Relaxed surfaces of SrSeO3 (Pnma)

Miller indices refer to the conventional cell with roughly a = 8.1 Å, b = 5.5 Å, c = 7.0 Å. A slab's termination, or an adsorbate's site, needn't be the most stable one. Unless it was free, the lattice is the bulk crystal's, which may come from another functional.

A (210) slab (48 O, 16 Se and 16 Sr atoms), relaxed in r2SCAN+rVV10 with the first 36 atoms held:
80
Lattice="6.9518 0 0 0 13.6892 0 0 0 27.1392" pbc="T T F"
Se 4.51 3.386 11.326
Se 5.918 10.23 11.326
O 3.504 0.114 11.543
O 1.434 1.706 11.544
O 6.924 6.959 11.543
O 2.042 8.55 11.544
Sr 6.083 0.182 11.641
Sr 4.345 7.026 11.641
Sr 0.869 4.057 12.295
Sr 2.607 10.901 12.295
O 5.517 2.533 12.392
O 3.448 4.124 12.393
O 4.91 9.377 12.392
O 0.028 10.969 12.393
Se 2.442 0.853 12.611
Se 1.034 7.697 12.611
O 2.042 6.399 13.033
O 1.434 13.243 13.033
O 5.517 0.056 14.106
O 4.91 6.901 14.106
Se 5.918 5.602 14.529
Se 4.51 12.447 14.529
O 6.924 2.33 14.746
O 2.042 3.922 14.747
O 3.504 9.175 14.746
O 1.434 10.767 14.747
Sr 4.345 2.398 14.844
Sr 6.083 9.243 14.844
Sr 2.607 6.273 15.498
Sr 0.869 13.118 15.498
O 4.91 4.749 15.595
O 0.028 6.341 15.596
O 5.517 11.594 15.595
O 3.448 13.186 15.596
Se 1.034 3.069 15.813
Se 2.442 9.914 15.813
O 4.696 2.508 7.778
O 5.731 9.352 7.778
Se 5.853 1.277 7.859
Se 4.574 8.121 7.859
O 1.188 6.359 8.335
O 2.288 13.204 8.335
O 3.415 4.759 8.382
O 0.061 11.604 8.382
O 0.175 2.181 8.525
O 3.301 9.026 8.525
Sr 6.028 4.74 8.559
Sr 4.4 11.585 8.559
Sr 2.568 1.996 9.05
Sr 0.908 8.841 9.05
O 5.254 0.367 9.179
O 5.174 7.211 9.179
Se 2.323 5.589 9.345
Se 1.153 12.434 9.345
O 1.38 4.264 9.886
O 2.096 11.109 9.886
O 5.527 4.689 10.94
O 4.901 11.534 10.94
O 2.051 1.766 16.199
O 1.425 8.61 16.199
O 4.856 2.191 17.253
O 5.571 9.036 17.253
Se 5.798 0.865 17.794
Se 4.629 7.71 17.794
O 1.778 6.088 17.961
O 1.698 12.933 17.961
Sr 6.044 4.459 18.09
Sr 4.384 11.304 18.09
Sr 2.552 1.714 18.58
O 3.651 4.274 18.614
Sr 0.924 8.559 18.58
O 6.777 11.118 18.614
O 4.664 0.096 18.804
O 6.891 1.695 18.757
O 5.764 6.941 18.804
O 3.536 8.54 18.757
Se 2.378 5.178 19.28
Se 1.098 12.023 19.28
O 1.22 3.947 19.362
O 2.255 10.792 19.362

A (110) slab (36 O, 12 Se and 12 Sr atoms), relaxed in r2SCAN+rVV10 with the first 28 atoms held:
60
Lattice="6.9518 0 0 0 9.6106 0 0 0 29.6101" pbc="T T F"
O 1.434 2.603 12.102
Sr 2.607 0.149 12.187
O 0.028 0.245 12.256
O 2.042 7.293 12.262
O 6.924 5.792 12.792
O 4.91 8.355 12.786
O 5.517 3.434 12.946
Sr 4.345 5.888 12.861
Se 1.034 6.844 13.552
Se 4.51 2.351 13.777
O 2.042 5.76 14.383
O 1.434 0.84 14.543
Sr 0.869 3.306 14.468
O 3.448 3.403 14.537
O 5.517 1.901 15.067
O 3.504 8.949 15.073
Sr 6.083 9.045 15.142
O 4.91 6.591 15.227
Se 2.442 0.39 15.833
Se 5.918 5.508 16.058
Sr 2.607 6.464 16.749
O 1.434 8.918 16.664
O 2.042 3.997 16.824
O 0.028 6.56 16.819
O 4.91 5.059 17.348
O 6.924 2.496 17.354
Sr 4.345 2.592 17.423
O 5.517 0.138 17.508
O 2.362 0.059 7.431
O 5.719 6.483 8.38
O 6.882 8.952 8.399
Sr 4.359 8.675 8.481
Se 1.273 0.34 8.67
Se 4.582 5.395 8.994
O 3.335 6.498 9.373
Sr 0.887 6.623 9.841
O 2.036 9.014 9.91
O 1.258 4.07 9.962
O 3.485 2.553 10.501
O 5.276 5.095 10.525
O 4.924 0.242 10.644
Sr 6.13 2.663 10.745
Se 2.4 3.657 11.154
Se 5.94 8.788 11.5
Se 1.012 3.564 18.11
Se 4.552 8.695 18.457
Sr 0.822 0.078 18.865
O 2.028 2.499 18.967
O 3.467 0.188 19.109
O 1.676 7.256 19.085
O 5.694 8.282 19.648
O 4.916 3.337 19.7
Sr 6.065 5.728 19.769
O 3.617 5.854 20.237
Se 2.37 6.957 20.616
Se 5.679 2.401 20.94
Sr 2.592 3.677 21.129
O 0.069 3.4 21.211
O 1.233 5.869 21.23
O 4.59 2.681 22.179

A (100) slab (24 O, 8 Se and 8 Sr atoms), relaxed in r2SCAN+rVV10 with the first 18 atoms held:
40
Lattice="5.6282 0 0 0 6.9518 0 0 0 30.5953" pbc="T T F"
O 0.099 5.517 11.986
O 2.715 5.517 11.986
Sr 1.407 0.869 12.774
O 1.407 3.448 12.893
O 4.221 6.924 13.807
Sr 4.221 4.345 13.926
O 2.913 2.042 14.714
O 5.53 2.042 14.714
Se 4.221 1.034 15.105
Se 1.407 5.918 15.49
O 0.099 4.91 15.881
O 2.715 4.91 15.881
Sr 1.407 2.607 16.669
O 1.407 0.028 16.788
O 4.221 3.504 17.702
Sr 4.221 6.083 17.821
O 2.913 1.434 18.609
O 5.53 1.434 18.609
Se 1.407 5.898 7.507
O 1.407 0.481 8.235
O 0.147 5.062 8.279
O 2.667 5.062 8.279
Sr 1.407 2.77 8.969
O 4.221 3.467 9.904
Sr 4.221 6.071 9.931
O 2.897 1.4 10.772
O 5.546 1.4 10.772
Se 4.221 2.387 11.184
Se 1.407 4.516 11.603
Se 4.221 2.436 18.992
Se 1.407 4.565 19.411
O 0.083 5.551 19.823
O 2.731 5.551 19.823
Sr 1.407 0.881 20.664
O 1.407 3.485 20.691
Sr 4.221 4.182 21.626
O 2.961 1.89 22.317
O 5.481 1.89 22.317
O 4.221 6.471 22.36
Se 4.221 1.054 23.089

A (210) slab (72 O, 24 Se and 24 Sr atoms), relaxed in r2SCAN+rVV10 with the first 40 atoms held:
120
Lattice="6.9518 0 0 0 13.6892 0 0 0 33.5449" pbc="T T F"
O 5.517 0.056 14.106
O 4.91 6.901 14.106
Se 5.918 5.602 14.529
Se 4.51 12.447 14.529
O 6.924 2.33 14.746
O 2.042 3.922 14.747
O 3.504 9.175 14.746
O 1.434 10.767 14.747
Sr 4.345 2.398 14.844
Sr 6.083 9.243 14.844
Sr 2.607 6.273 15.498
Sr 0.869 13.118 15.498
O 4.91 4.749 15.595
O 0.028 6.341 15.596
O 5.517 11.594 15.595
O 3.448 13.186 15.596
Se 1.034 3.069 15.813
Se 2.442 9.914 15.813
O 2.042 1.771 16.236
O 1.434 8.615 16.236
O 4.91 2.273 17.309
O 5.517 9.117 17.309
Se 5.918 0.974 17.731
Se 4.51 7.819 17.731
O 3.504 4.547 17.949
O 6.924 11.392 17.949
Sr 6.083 4.615 18.047
O 1.434 6.139 17.95
Sr 4.345 11.459 18.047
O 2.042 12.984 17.95
Sr 2.607 1.645 18.701
Sr 0.869 8.49 18.701
O 4.91 0.121 18.798
O 0.028 1.713 18.799
O 5.517 6.966 18.798
O 3.448 8.558 18.799
Se 2.442 5.286 19.016
Se 1.034 12.13 19.016
O 1.434 3.987 19.439
O 2.042 10.832 19.439
Se 5.851 1.267 7.792
O 4.645 2.451 7.815
Se 4.577 8.111 7.792
O 5.783 9.296 7.815
O 0.173 2.238 8.351
O 3.311 4.66 8.414
O 1.143 6.341 8.353
O 3.303 9.083 8.351
O 0.164 11.504 8.414
O 2.333 13.186 8.353
Sr 5.956 4.716 8.592
Sr 4.472 11.56 8.592
Sr 2.499 2.045 9.006
Sr 0.977 8.889 9.006
O 5.418 0.307 9.138
O 5.01 7.152 9.138
Se 2.256 5.556 9.368
Se 1.22 12.401 9.368
O 1.284 4.266 9.948
O 2.192 11.111 9.948
O 5.406 4.677 10.989
O 5.021 11.522 10.989
O 1.395 1.648 11.426
Se 4.462 3.315 11.373
O 2.081 8.493 11.426
Se 5.965 10.16 11.373
O 3.537 0.126 11.494
O 6.89 6.97 11.494
Sr 6.108 0.124 11.622
Sr 4.32 6.969 11.622
O 5.56 2.472 12.349
Sr 0.851 3.999 12.35
O 4.868 9.316 12.349
Sr 2.625 10.844 12.35
Se 2.423 0.832 12.523
O 3.422 3.934 12.529
Se 1.053 7.677 12.523
O 0.054 10.778 12.529
O 2.031 6.36 12.977
O 1.445 13.204 12.977
O 5.507 4.528 20.568
O 4.921 11.373 20.568
O 3.53 0.11 21.016
Se 4.529 3.211 21.022
O 6.898 6.955 21.016
Se 5.899 10.056 21.022
Sr 6.101 0.044 21.195
O 1.392 1.572 21.196
Sr 4.327 6.889 21.195
O 2.084 8.416 21.196
Sr 0.844 3.919 21.923
Sr 2.632 10.764 21.923
O 5.557 2.395 22.119
O 3.415 3.918 22.051
O 4.871 9.24 22.119
O 0.061 10.762 22.051
Se 2.49 0.728 22.172
Se 0.986 7.573 22.172
O 1.93 6.211 22.556
O 1.546 13.056 22.556
O 4.76 6.622 23.597
O 5.668 13.467 23.597
Se 5.732 5.332 24.177
Se 4.696 12.177 24.177
O 1.534 3.736 24.407
O 1.942 10.581 24.407
Sr 4.453 1.999 24.539
Sr 5.975 8.843 24.539
Sr 2.48 6.172 24.952
Sr 0.996 13.017 24.952
O 6.787 6.228 25.131
O 3.64 13.073 25.131
O 6.778 1.805 25.194
O 4.618 4.547 25.192
O 3.649 8.65 25.194
O 5.809 11.391 25.192
O 2.307 1.592 25.73
O 1.169 8.437 25.73
Se 1.101 2.777 25.753
Se 2.375 9.622 25.753
